Relaxed structures from a DFT study of diethyl disulfide adsorbed on methylated amorphous SiO2 (a model of SiOCH), with 2.8 Si-CH3 and 1.4 OH per nm²

They can include metastable forms and reference structures, such as a clean host or a free molecule. Learned potentials proposed many of the starting structures, and made any amorphous part.

A slab (C8H30O56S2Si29), relaxed in r2SCAN+rVV10 with the first 34 atoms held:
125
Lattice="12.0481 0 0 -0.1842 12.0409 0 0 0 32.5" pbc="T T F"
H 6.495 8.504 6
H 1.397 2.37 6.221
H 5.891 4.253 6.189
H 11.44 11.547 6.236
O 0.269 11.59 6.618
O 0.771 2.226 6.933
O 8.161 3.645 7.092
H 10.634 4.226 7.212
Si 6.606 3.958 7.436
Si 6.571 8.685 7.449
Si 0.771 0.764 7.654
O 7.192 10.182 7.744
H 2.94 4.14 7.884
Si 9.444 3.98 8.027
O 5.941 2.668 8.148
O 7.549 7.546 8.092
O 5.076 8.57 8.086
O 2.237 0.405 8.21
O 6.488 5.182 8.481
O 9.145 0.083 8.704
O 11.695 0.874 8.784
O 9.067 5.368 8.81
O 3.884 10.753 8.875
O 9.703 2.679 8.951
Si 7.654 6.183 8.968
Si 7.948 10.878 9
Si 3.326 0.06 9.346
Si 10.2 1.178 9.301
Si 4.285 9.267 9.312
O 8.806 9.659 9.647
O 2.968 8.441 9.835
O 6.863 11.426 10.101
O 5.329 9.28 10.562
O 2.308 11.819 10.685
Si 3.007 4.295 9.332
O 3 5.889 9.472
O 4.475 1.164 9.664
Si 5.366 2.517 9.67
O 4.376 3.744 9.99
O 1.793 3.592 10.15
O 7.307 6.467 10.516
Si 2.848 7.024 10.581
O 6.537 2.644 10.808
O 10.326 1.083 10.904
Si 9.205 9.485 11.213
O 1.408 6.802 11.297
O 10.683 10.031 11.48
O 11.728 3.243 11.566
O 4.137 7.029 11.58
Si 1.298 3.309 11.67
O 9.02 7.972 11.721
Si 7.093 11.469 11.714
O 9.048 3.147 11.894
Si 4.97 8.398 11.916
O 7.93 0.853 12.039
Si 10.47 2.31 11.95
Si 7.577 2.416 12.036
Si 7.675 7.096 11.951
Si 2.013 0.293 12.132
O 8.18 10.357 12.098
O 1.979 1.928 12.218
O 0.325 11.831 12.339
O 6.41 7.969 12.517
O 1.688 4.576 12.636
Si 1.158 6.122 12.755
Si 11.449 10.598 12.785
O 5.87 11.278 12.755
O 3.977 9.242 12.869
O 7.994 5.966 13.035
O 2.76 11.613 13.243
O 0.302 9.343 13.26
O 10.766 1.779 13.434
O 11.7 6.129 13.359
O 7.054 2.748 13.537
H 9.218 3.899 13.727
O 1.939 7.16 13.751
O 10.438 11.213 13.906
Si 3.36 10.279 13.953
Si 1.14 8.474 14.34
Si 5.965 11.254 14.42
Si 10.297 0.666 14.522
H 3.559 2.237 14.506
O 9.165 4.28 14.614
Si 8.503 5.774 14.572
H 4.729 3.536 14.706
H 8.272 10.352 14.703
O 8.727 0.943 14.755
H 2.997 3.892 14.773
H 7.021 9.117 14.764
Si 7.375 1.845 14.899
Si 11.3 6.487 14.939
O 2.268 9.499 14.881
O 6.188 0.737 14.958
C 3.759 3.163 15.047
O 9.709 6.814 14.95
O 4.537 10.695 14.953
C 7.271 10.136 15.065
H 6.224 5.498 15.442
O 0.06 7.865 15.376
C 7.113 6.057 15.74
H 6.856 7.118 15.741
H 11.424 4.177 15.794
O 11.001 0.869 15.948
H 11.923 0.603 16.11
H 0.876 5.07 16.069
C 11.834 5.146 16.074
H 7.274 10.18 16.157
S 2.08 0.417 16.426
C 7.357 2.751 16.494
C 3.77 2.913 16.54
H 6.573 3.504 16.545
H 8.315 3.226 16.691
H 4.539 2.196 16.826
H 7.378 5.781 16.761
H 3.937 3.835 17.108
H 11.531 5.367 17.1
S 2.169 2.305 17.181
H 7.165 2.014 17.278
H 2.425 10.387 17.332
H 4.593 11.65 17.402
C 2.487 11.381 17.78
C 3.894 11.704 18.236
H 1.769 11.439 18.598
H 4.121 0.662 18.672
H 4.208 10.992 19.003

A slab (C8H30O56S2Si29), relaxed in r2SCAN+rVV10 with the first 34 atoms held:
125
Lattice="12.0481 0 0 -0.1842 12.0409 0 0 0 32.5" pbc="T T F"
H 6.495 8.504 6
H 1.397 2.37 6.221
H 5.891 4.253 6.189
H 11.44 11.547 6.236
O 0.269 11.59 6.618
O 0.771 2.226 6.933
O 8.161 3.645 7.092
H 10.634 4.226 7.212
Si 6.606 3.958 7.436
Si 6.571 8.685 7.449
Si 0.771 0.764 7.654
O 7.192 10.182 7.744
H 2.94 4.14 7.884
Si 9.444 3.98 8.027
O 5.941 2.668 8.148
O 7.549 7.546 8.092
O 5.076 8.57 8.086
O 2.237 0.405 8.21
O 6.488 5.182 8.481
O 9.145 0.083 8.704
O 11.695 0.874 8.784
O 9.067 5.368 8.81
O 3.884 10.753 8.875
O 9.703 2.679 8.951
Si 7.654 6.183 8.968
Si 7.948 10.878 9
Si 3.326 0.06 9.346
Si 10.2 1.178 9.301
Si 4.285 9.267 9.312
O 8.806 9.659 9.647
O 2.968 8.441 9.835
O 6.863 11.426 10.101
O 5.329 9.28 10.562
O 2.308 11.819 10.685
Si 3.018 4.299 9.327
O 3.016 5.891 9.477
O 4.473 1.163 9.662
Si 5.368 2.512 9.673
O 4.381 3.741 9.996
O 1.794 3.594 10.124
O 7.305 6.454 10.52
Si 2.844 7.027 10.582
O 6.525 2.62 10.828
O 10.322 1.082 10.903
Si 9.198 9.471 11.212
O 1.392 6.811 11.273
O 11.706 3.266 11.504
O 10.681 10.007 11.47
Si 1.273 3.321 11.633
O 4.122 7.038 11.594
O 9.012 7.958 11.72
Si 7.096 11.465 11.715
Si 10.46 2.333 11.92
O 9.036 3.157 11.861
Si 4.963 8.406 11.919
Si 7.583 2.403 12.045
Si 7.665 7.086 11.959
Si 1.989 0.3 12.124
O 7.948 0.841 12.059
O 8.17 10.34 12.095
O 1.943 1.937 12.192
O 0.302 11.831 12.318
O 6.4 7.966 12.516
O 1.646 4.588 12.604
Si 1.135 6.14 12.734
O 5.866 11.284 12.748
Si 11.429 10.598 12.774
O 3.976 9.269 12.862
O 7.974 5.973 13.063
H 4.175 3.918 13.197
O 11.681 6.15 13.343
O 0.285 9.362 13.281
O 2.721 11.637 13.264
O 10.778 1.832 13.411
O 7.109 2.739 13.559
H 9.202 3.912 13.749
O 1.926 7.172 13.729
O 10.377 11.231 13.847
Si 3.35 10.296 13.951
C 4.15 4.056 14.279
Si 1.139 8.484 14.345
Si 5.97 11.253 14.414
Si 10.365 0.688 14.489
H 3.8 5.071 14.483
H 2.212 3.128 14.601
H 5.175 3.959 14.633
O 9.168 4.297 14.634
Si 8.502 5.792 14.599
H 3.587 2.006 14.681
H 7.056 9.108 14.663
H 8.269 10.378 14.755
O 8.824 1 14.855
Si 7.427 1.852 14.935
C 3.248 3.016 14.919
Si 11.304 6.493 14.932
O 2.272 9.503 14.878
O 4.52 10.75 14.943
O 6.259 0.726 14.953
O 9.717 6.829 14.953
C 7.257 10.109 15.047
O 0.07 7.86 15.382
H 6.246 5.55 15.572
H 11.457 4.167 15.688
O 11.329 0.732 15.776
C 7.158 6.094 15.811
H 6.922 7.16 15.818
H 11.861 1.499 16.032
C 11.848 5.124 16.032
H 2.46 0.173 16.053
H 0.892 5.073 16.062
H 7.199 10.08 16.138
C 7.304 2.757 16.523
H 6.402 3.367 16.584
S 3.284 3.224 16.731
H 8.174 3.375 16.723
H 7.469 5.823 16.821
C 2.345 0.339 17.125
H 11.506 5.286 17.057
H 7.227 1.997 17.304
S 1.747 2.051 17.364
H 1.308 11.779 17.454
H 4.433 0.642 17.55
H 3.706 11.011 17.689
C 3.611 0.007 17.883
H 3.476 0.146 18.956

A slab (C8H30O56S2Si29), relaxed in r2SCAN+rVV10 with the first 34 atoms held:
125
Lattice="12.0481 0 0 -0.1842 12.0409 0 0 0 32.5" pbc="T T F"
H 6.495 8.504 6
H 1.397 2.37 6.221
H 5.891 4.253 6.189
H 11.44 11.547 6.236
O 0.269 11.59 6.618
O 0.771 2.226 6.933
O 8.161 3.645 7.092
H 10.634 4.226 7.212
Si 6.606 3.958 7.436
Si 6.571 8.685 7.449
Si 0.771 0.764 7.654
O 7.192 10.182 7.744
H 2.94 4.14 7.884
Si 9.444 3.98 8.027
O 5.941 2.668 8.148
O 7.549 7.546 8.092
O 5.076 8.57 8.086
O 2.237 0.405 8.21
O 6.488 5.182 8.481
O 9.145 0.083 8.704
O 11.695 0.874 8.784
O 9.067 5.368 8.81
O 3.884 10.753 8.875
O 9.703 2.679 8.951
Si 7.654 6.183 8.968
Si 7.948 10.878 9
Si 3.326 0.06 9.346
Si 10.2 1.178 9.301
Si 4.285 9.267 9.312
O 8.806 9.659 9.647
O 2.968 8.441 9.835
O 6.863 11.426 10.101
O 5.329 9.28 10.562
O 2.308 11.819 10.685
Si 3.015 4.297 9.332
O 3.016 5.893 9.468
O 4.473 1.163 9.664
Si 5.369 2.515 9.67
O 4.382 3.743 9.992
O 1.801 3.603 10.158
O 7.302 6.47 10.512
Si 2.854 7.023 10.581
O 6.541 2.633 10.805
O 10.329 1.086 10.904
Si 9.199 9.483 11.213
O 1.415 6.785 11.295
O 10.679 10.029 11.477
O 11.734 3.251 11.563
O 4.139 7.033 11.584
Si 1.305 3.314 11.675
O 9.019 7.97 11.718
Si 7.091 11.472 11.716
Si 10.472 2.322 11.941
O 9.049 3.151 11.881
Si 7.675 7.092 11.949
Si 4.973 8.402 11.919
Si 7.58 2.417 12.037
Si 2.005 0.292 12.129
O 7.935 0.852 12.053
O 8.176 10.356 12.099
O 1.978 1.927 12.219
O 0.313 11.837 12.332
O 6.412 7.968 12.518
O 1.698 4.569 12.656
O 5.863 11.282 12.749
Si 1.166 6.117 12.759
Si 11.441 10.6 12.778
O 3.983 9.248 12.875
O 8 5.955 13.021
O 0.296 9.354 13.267
O 2.732 11.612 13.258
O 10.766 1.792 13.426
O 11.707 6.125 13.356
O 7.061 2.765 13.532
H 9.212 3.902 13.734
O 1.942 7.165 13.75
O 10.423 11.222 13.896
Si 3.356 10.279 13.959
Si 1.139 8.475 14.341
Si 5.956 11.272 14.417
Si 10.294 0.678 14.506
O 9.161 4.285 14.62
Si 8.499 5.78 14.565
H 7.046 9.139 14.693
O 8.748 0.998 14.804
H 8.266 10.4 14.755
O 6.199 0.755 14.935
H 2.462 1.493 14.901
Si 7.369 1.881 14.91
Si 11.295 6.485 14.933
O 9.708 6.823 14.928
O 2.263 9.5 14.884
O 4.522 10.73 14.953
C 7.256 10.145 15.06
H 3.201 3.864 15.308
H 6.214 5.537 15.422
O 0.057 7.862 15.371
C 7.108 6.091 15.713
H 6.867 7.157 15.691
C 2.249 1.995 15.845
H 1.237 2.401 15.804
H 11.386 4.18 15.773
O 11.081 0.856 15.906
H 11.909 0.394 16.043
H 4.287 2.684 16.073
C 3.276 3.09 16.075
H 0.853 5.056 16.087
C 11.81 5.14 16.067
H 3.425 6.474 16.074
H 7.207 10.131 16.152
C 7.28 2.792 16.495
H 6.463 3.513 16.525
H 2.294 1.249 16.644
H 8.211 3.307 16.722
H 7.348 5.828 16.744
H 4.56 7.412 17.039
H 11.495 5.353 17.091
C 3.705 6.731 17.098
H 7.091 2.052 17.277
H 2.198 8.247 17.364
S 2.958 3.838 17.715
S 4.408 5.244 17.897
H 1.725 6.648 17.949
C 2.557 7.349 17.87
H 2.87 7.622 18.878

A slab (C8H30O56S2Si29), relaxed in r2SCAN+rVV10 with the first 34 atoms held:
125
Lattice="12.0481 0 0 -0.1842 12.0409 0 0 0 32.5" pbc="T T F"
H 6.495 8.504 6
H 1.397 2.37 6.221
H 5.891 4.253 6.189
H 11.44 11.547 6.236
O 0.269 11.59 6.618
O 0.771 2.226 6.933
O 8.161 3.645 7.092
H 10.634 4.226 7.212
Si 6.606 3.958 7.436
Si 6.571 8.685 7.449
Si 0.771 0.764 7.654
O 7.192 10.182 7.744
H 2.94 4.14 7.884
Si 9.444 3.98 8.027
O 5.941 2.668 8.148
O 7.549 7.546 8.092
O 5.076 8.57 8.086
O 2.237 0.405 8.21
O 6.488 5.182 8.481
O 9.145 0.083 8.704
O 11.695 0.874 8.784
O 9.067 5.368 8.81
O 3.884 10.753 8.875
O 9.703 2.679 8.951
Si 7.654 6.183 8.968
Si 7.948 10.878 9
Si 3.326 0.06 9.346
Si 10.2 1.178 9.301
Si 4.285 9.267 9.312
O 8.806 9.659 9.647
O 2.968 8.441 9.835
O 6.863 11.426 10.101
O 5.329 9.28 10.562
O 2.308 11.819 10.685
Si 3.018 4.3 9.326
O 3.016 5.892 9.477
O 4.473 1.163 9.661
Si 5.368 2.512 9.673
O 4.38 3.741 9.995
O 1.792 3.596 10.12
O 7.305 6.453 10.522
Si 2.842 7.028 10.582
O 6.522 2.619 10.832
O 10.32 1.082 10.903
Si 9.197 9.469 11.213
O 1.391 6.812 11.273
O 11.701 3.27 11.495
O 10.678 10.009 11.475
Si 1.267 3.323 11.627
O 4.121 7.038 11.594
O 9.009 7.956 11.722
Si 7.097 11.464 11.715
Si 10.458 2.336 11.917
O 9.032 3.158 11.861
Si 4.959 8.408 11.918
Si 7.582 2.4 12.048
Si 7.66 7.086 11.961
Si 1.99 0.301 12.123
O 7.949 0.839 12.058
O 8.169 10.338 12.096
O 1.937 1.939 12.186
O 0.304 11.832 12.316
O 6.396 7.97 12.516
O 1.638 4.588 12.601
Si 1.132 6.142 12.733
O 5.868 11.282 12.749
Si 11.43 10.599 12.776
O 3.971 9.272 12.857
H 4.302 4.066 13.007
O 7.957 5.977 13.074
O 11.679 6.154 13.343
O 0.289 9.362 13.276
O 2.725 11.644 13.264
O 10.781 1.837 13.405
O 7.11 2.729 13.563
H 9.202 3.923 13.749
O 1.925 7.174 13.727
Si 3.35 10.299 13.949
O 10.388 11.237 13.856
C 4.276 4.231 14.087
H 3.842 5.216 14.269
Si 1.141 8.487 14.343
H 2.446 3.11 14.401
H 5.31 4.232 14.427
Si 5.977 11.243 14.415
Si 10.377 0.698 14.491
H 3.929 2.153 14.591
O 9.168 4.306 14.635
Si 8.501 5.801 14.605
H 7.07 9.098 14.654
C 3.473 3.132 14.759
H 8.276 10.375 14.755
O 8.833 0.998 14.86
Si 7.434 1.845 14.94
Si 11.3 6.503 14.931
O 9.714 6.845 14.941
O 2.272 9.508 14.876
O 4.525 10.743 14.941
O 6.271 0.714 14.96
C 7.265 10.098 15.043
O 0.069 7.868 15.38
H 11.426 4.184 15.721
H 6.306 5.48 15.715
O 11.339 0.776 15.779
H 6.873 7.147 15.79
H 11.937 1.52 15.941
C 7.187 6.103 15.851
H 2.803 0.326 15.977
C 11.836 5.141 16.041
H 0.88 5.074 16.053
H 7.205 10.064 16.134
C 7.297 2.75 16.525
H 6.347 3.281 16.607
S 3.389 3.433 16.557
H 8.12 3.436 16.701
H 7.572 5.938 16.859
C 2.598 0.517 17.031
H 11.515 5.327 17.068
S 1.889 2.196 17.162
H 7.305 1.99 17.311
H 1.577 11.917 17.323
H 4.627 0.967 17.588
H 3.998 11.307 17.742
C 3.825 0.288 17.884
H 3.607 0.446 18.941

A slab (C8H30O56S2Si29), relaxed in r2SCAN+rVV10 with the first 34 atoms held:
125
Lattice="12.0481 0 0 -0.1842 12.0409 0 0 0 32.5" pbc="T T F"
H 6.495 8.504 6
H 1.397 2.37 6.221
H 5.891 4.253 6.189
H 11.44 11.547 6.236
O 0.269 11.59 6.618
O 0.771 2.226 6.933
O 8.161 3.645 7.092
H 10.634 4.226 7.212
Si 6.606 3.958 7.436
Si 6.571 8.685 7.449
Si 0.771 0.764 7.654
O 7.192 10.182 7.744
H 2.94 4.14 7.884
Si 9.444 3.98 8.027
O 5.941 2.668 8.148
O 7.549 7.546 8.092
O 5.076 8.57 8.086
O 2.237 0.405 8.21
O 6.488 5.182 8.481
O 9.145 0.083 8.704
O 11.695 0.874 8.784
O 9.067 5.368 8.81
O 3.884 10.753 8.875
O 9.703 2.679 8.951
Si 7.654 6.183 8.968
Si 7.948 10.878 9
Si 3.326 0.06 9.346
Si 10.2 1.178 9.301
Si 4.285 9.267 9.312
O 8.806 9.659 9.647
O 2.968 8.441 9.835
O 6.863 11.426 10.101
O 5.329 9.28 10.562
O 2.308 11.819 10.685
Si 3.015 4.296 9.33
O 2.996 5.889 9.484
O 4.473 1.165 9.663
Si 5.369 2.515 9.674
O 4.385 3.747 9.991
O 1.8 3.581 10.134
O 7.292 6.466 10.511
Si 2.843 7.028 10.59
O 6.531 2.623 10.825
O 10.334 1.091 10.903
Si 9.2 9.471 11.211
O 1.405 6.807 11.314
O 11.721 3.282 11.533
O 10.683 10.006 11.477
O 4.13 7.039 11.591
Si 1.293 3.316 11.651
O 9.01 7.958 11.715
Si 7.099 11.466 11.715
Si 10.472 2.341 11.922
O 9.042 3.156 11.871
Si 7.66 7.09 11.948
Si 4.964 8.408 11.92
Si 7.584 2.406 12.047
Si 1.999 0.29 12.13
O 7.949 0.843 12.054
O 8.18 10.347 12.096
O 1.942 1.924 12.204
O 0.316 11.809 12.325
O 6.404 7.974 12.517
O 1.71 4.571 12.62
Si 1.177 6.114 12.772
Si 11.444 10.578 12.778
O 5.874 11.273 12.752
O 3.975 9.261 12.869
O 7.966 5.954 13.027
O 0.289 9.328 13.274
O 2.736 11.631 13.264
O 10.791 1.816 13.404
O 11.735 6.089 13.409
O 7.101 2.734 13.56
H 9.23 3.929 13.727
O 1.957 7.161 13.763
H 3.654 2.751 13.87
O 10.42 11.214 13.885
Si 3.357 10.295 13.959
Si 1.149 8.471 14.35
Si 5.983 11.23 14.419
Si 10.367 0.689 14.479
O 9.196 4.32 14.61
Si 8.506 5.803 14.56
H 7.063 9.076 14.656
H 8.277 10.344 14.743
O 8.827 0.989 14.839
Si 7.429 1.847 14.933
C 3.828 2.866 14.941
O 9.702 6.879 14.872
O 2.265 9.51 14.881
O 6.292 0.695 14.967
Si 11.279 6.498 14.96
C 7.266 10.076 15.04
O 4.532 10.731 14.951
H 4.637 3.589 15.067
H 2.213 4.286 15.195
H 4.154 1.908 15.344
O 0.076 7.857 15.393
H 6.249 5.54 15.503
H 1.759 2.627 15.572
C 2.576 3.355 15.633
O 11.344 0.917 15.753
H 11.463 4.19 15.796
C 7.155 6.087 15.762
H 6.914 7.152 15.774
H 7.212 10.044 16.132
C 11.644 5.187 16.194
H 11.438 0.212 16.394
H 2.595 6.571 16.368
C 7.33 2.768 16.512
H 4.733 7.825 16.475
H 6.457 3.42 16.558
H 0.623 5.242 16.557
H 8.225 3.355 16.702
H 7.44 5.807 16.777
H 10.994 5.317 17.063
H 7.223 2.025 17.306
C 3.124 6.647 17.319
C 4.051 7.85 17.327
H 3.471 8.771 17.256
S 2.779 3.617 17.43
S 4.127 5.132 17.54
H 2.393 6.692 18.128
H 4.645 7.887 18.242

A slab (C8H30O56S2Si29), relaxed in r2SCAN+rVV10 with the first 34 atoms held:
125
Lattice="12.0481 0 0 -0.1842 12.0409 0 0 0 32.5" pbc="T T F"
H 6.495 8.504 6
H 1.397 2.37 6.221
H 5.891 4.253 6.189
H 11.44 11.547 6.236
O 0.269 11.59 6.618
O 0.771 2.226 6.933
O 8.161 3.645 7.092
H 10.634 4.226 7.212
Si 6.606 3.958 7.436
Si 6.571 8.685 7.449
Si 0.771 0.764 7.654
O 7.192 10.182 7.744
H 2.94 4.14 7.884
Si 9.444 3.98 8.027
O 5.941 2.668 8.148
O 7.549 7.546 8.092
O 5.076 8.57 8.086
O 2.237 0.405 8.21
O 6.488 5.182 8.481
O 9.145 0.083 8.704
O 11.695 0.874 8.784
O 9.067 5.368 8.81
O 3.884 10.753 8.875
O 9.703 2.679 8.951
Si 7.654 6.183 8.968
Si 7.948 10.878 9
Si 3.326 0.06 9.346
Si 10.2 1.178 9.301
Si 4.285 9.267 9.312
O 8.806 9.659 9.647
O 2.968 8.441 9.835
O 6.863 11.426 10.101
O 5.329 9.28 10.562
O 2.308 11.819 10.685
Si 3.017 4.297 9.327
O 3.013 5.89 9.477
O 4.473 1.163 9.662
Si 5.369 2.512 9.673
O 4.381 3.741 9.995
O 1.794 3.59 10.124
O 7.305 6.454 10.52
Si 2.844 7.027 10.581
O 6.527 2.621 10.827
O 10.323 1.082 10.903
Si 9.199 9.471 11.212
O 1.392 6.812 11.274
O 11.707 3.265 11.508
O 10.683 10.006 11.47
Si 1.275 3.319 11.634
O 4.123 7.037 11.593
O 9.012 7.958 11.719
Si 7.096 11.464 11.715
Si 10.461 2.331 11.923
O 9.037 3.155 11.866
Si 4.963 8.405 11.919
Si 7.582 2.403 12.045
Si 7.665 7.087 11.959
Si 1.99 0.297 12.125
O 7.947 0.84 12.057
O 8.171 10.34 12.094
O 1.943 1.935 12.194
O 0.305 11.826 12.32
O 6.401 7.966 12.516
O 1.651 4.586 12.602
Si 1.138 6.138 12.734
O 5.867 11.283 12.749
Si 11.428 10.594 12.775
O 3.976 9.267 12.862
O 7.976 5.974 13.064
H 4.179 3.917 13.216
O 11.685 6.147 13.344
O 0.281 9.356 13.285
O 2.724 11.635 13.264
O 10.781 1.827 13.412
O 7.104 2.738 13.557
H 9.196 3.911 13.74
O 1.929 7.171 13.727
O 10.376 11.228 13.847
Si 3.35 10.293 13.952
C 4.145 4.052 14.299
Si 1.14 8.48 14.346
Si 5.969 11.253 14.416
Si 10.361 0.685 14.489
H 3.792 5.065 14.504
H 2.205 3.125 14.609
O 9.17 4.294 14.627
Si 8.504 5.789 14.598
H 3.578 2 14.683
H 5.167 3.954 14.661
H 7.043 9.106 14.687
H 8.267 10.368 14.734
O 8.817 0.997 14.844
Si 7.424 1.851 14.933
C 3.24 3.009 14.928
Si 11.307 6.486 14.934
O 2.271 9.502 14.877
O 4.52 10.745 14.944
O 6.254 0.727 14.953
O 9.72 6.824 14.954
C 7.258 10.112 15.048
O 0.074 7.852 15.385
H 6.253 5.536 15.578
H 11.449 4.159 15.691
O 11.311 0.729 15.785
C 7.161 6.088 15.813
H 6.915 7.153 15.814
H 11.867 1.482 16.033
C 11.847 5.114 16.032
H 2.498 0.163 16.057
H 0.891 5.055 16.057
H 7.219 10.104 16.14
C 7.309 2.754 16.523
H 6.399 3.349 16.6
S 3.275 3.204 16.742
H 8.173 3.384 16.714
H 7.475 5.826 16.824
C 2.35 0.315 17.127
H 11.512 5.279 17.058
H 7.256 1.99 17.304
S 1.74 2.023 17.364
H 1.307 11.749 17.424
H 4.42 0.633 17.622
H 3.71 10.992 17.711
C 3.411 12.022 17.916
H 3.426 0.096 18.987

A slab (C4H20O56Si29), relaxed in r2SCAN+rVV10 with the first 34 atoms held:
109
Lattice="12.0481 0 0 -0.1842 12.0409 0 0 0 32.5" pbc="T T F"
H 6.495 8.504 6
H 1.397 2.37 6.221
H 5.891 4.253 6.189
H 11.44 11.547 6.236
O 0.269 11.59 6.618
O 0.771 2.226 6.933
O 8.161 3.645 7.092
H 10.634 4.226 7.212
Si 6.606 3.958 7.436
Si 6.571 8.685 7.449
Si 0.771 0.764 7.654
O 7.192 10.182 7.744
H 2.94 4.14 7.884
Si 9.444 3.98 8.027
O 5.941 2.668 8.148
O 7.549 7.546 8.092
O 5.076 8.57 8.086
O 2.237 0.405 8.21
O 6.488 5.182 8.481
O 9.145 0.083 8.704
O 11.695 0.874 8.784
O 9.067 5.368 8.81
O 3.884 10.753 8.875
O 9.703 2.679 8.951
Si 7.654 6.183 8.968
Si 7.948 10.878 9
Si 3.326 0.06 9.346
Si 10.2 1.178 9.301
Si 4.285 9.267 9.312
O 8.806 9.659 9.647
O 2.968 8.441 9.835
O 6.863 11.426 10.101
O 5.329 9.28 10.562
O 2.308 11.819 10.685
Si 3.014 4.297 9.332
O 3.007 5.892 9.472
O 4.473 1.164 9.663
Si 5.367 2.515 9.671
O 4.383 3.745 9.99
O 1.801 3.595 10.152
O 7.306 6.465 10.516
Si 2.849 7.024 10.582
O 6.538 2.629 10.81
O 10.325 1.084 10.903
Si 9.203 9.481 11.211
O 1.408 6.795 11.296
O 11.728 3.256 11.549
O 10.684 10.025 11.469
O 4.136 7.033 11.583
Si 1.299 3.315 11.669
O 9.018 7.969 11.72
Si 7.093 11.466 11.715
Si 10.469 2.325 11.933
O 9.044 3.151 11.876
Si 4.967 8.403 11.919
Si 7.579 2.412 12.039
Si 7.672 7.093 11.952
Si 2.008 0.296 12.131
O 7.931 0.846 12.063
O 8.183 10.356 12.097
O 1.968 1.929 12.217
O 0.318 11.83 12.331
O 6.408 7.968 12.517
O 1.69 4.575 12.643
O 5.865 11.261 12.744
Si 1.162 6.121 12.758
Si 11.442 10.596 12.772
O 3.971 9.25 12.866
O 7.999 5.964 13.034
O 0.287 9.347 13.269
O 2.736 11.622 13.264
O 10.766 1.798 13.418
O 11.703 6.127 13.363
O 7.073 2.759 13.54
H 9.219 3.895 13.738
O 1.938 7.169 13.748
O 10.42 11.222 13.886
Si 3.354 10.283 13.957
Si 1.138 8.477 14.343
Si 5.965 11.245 14.411
Si 10.318 0.68 14.501
O 9.173 4.282 14.622
Si 8.502 5.774 14.574
H 7.058 9.111 14.701
H 8.276 10.377 14.738
O 8.779 1.013 14.835
O 6.229 0.727 14.927
Si 7.381 1.866 14.911
Si 11.3 6.486 14.941
O 2.256 9.511 14.882
O 4.53 10.714 14.949
O 9.709 6.814 14.95
C 7.267 10.122 15.053
H 6.236 5.46 15.445
O 0.057 7.866 15.378
C 7.105 6.053 15.731
H 6.819 7.106 15.698
H 11.421 4.18 15.791
O 11.16 0.848 15.873
H 11.915 0.277 16.018
H 0.874 5.078 16.086
C 11.831 5.146 16.081
H 7.226 10.122 16.145
C 7.242 2.771 16.498
H 6.317 3.345 16.553
H 8.086 3.427 16.686
H 7.369 5.815 16.762
H 11.514 5.366 17.103
H 7.206 2.014 17.285
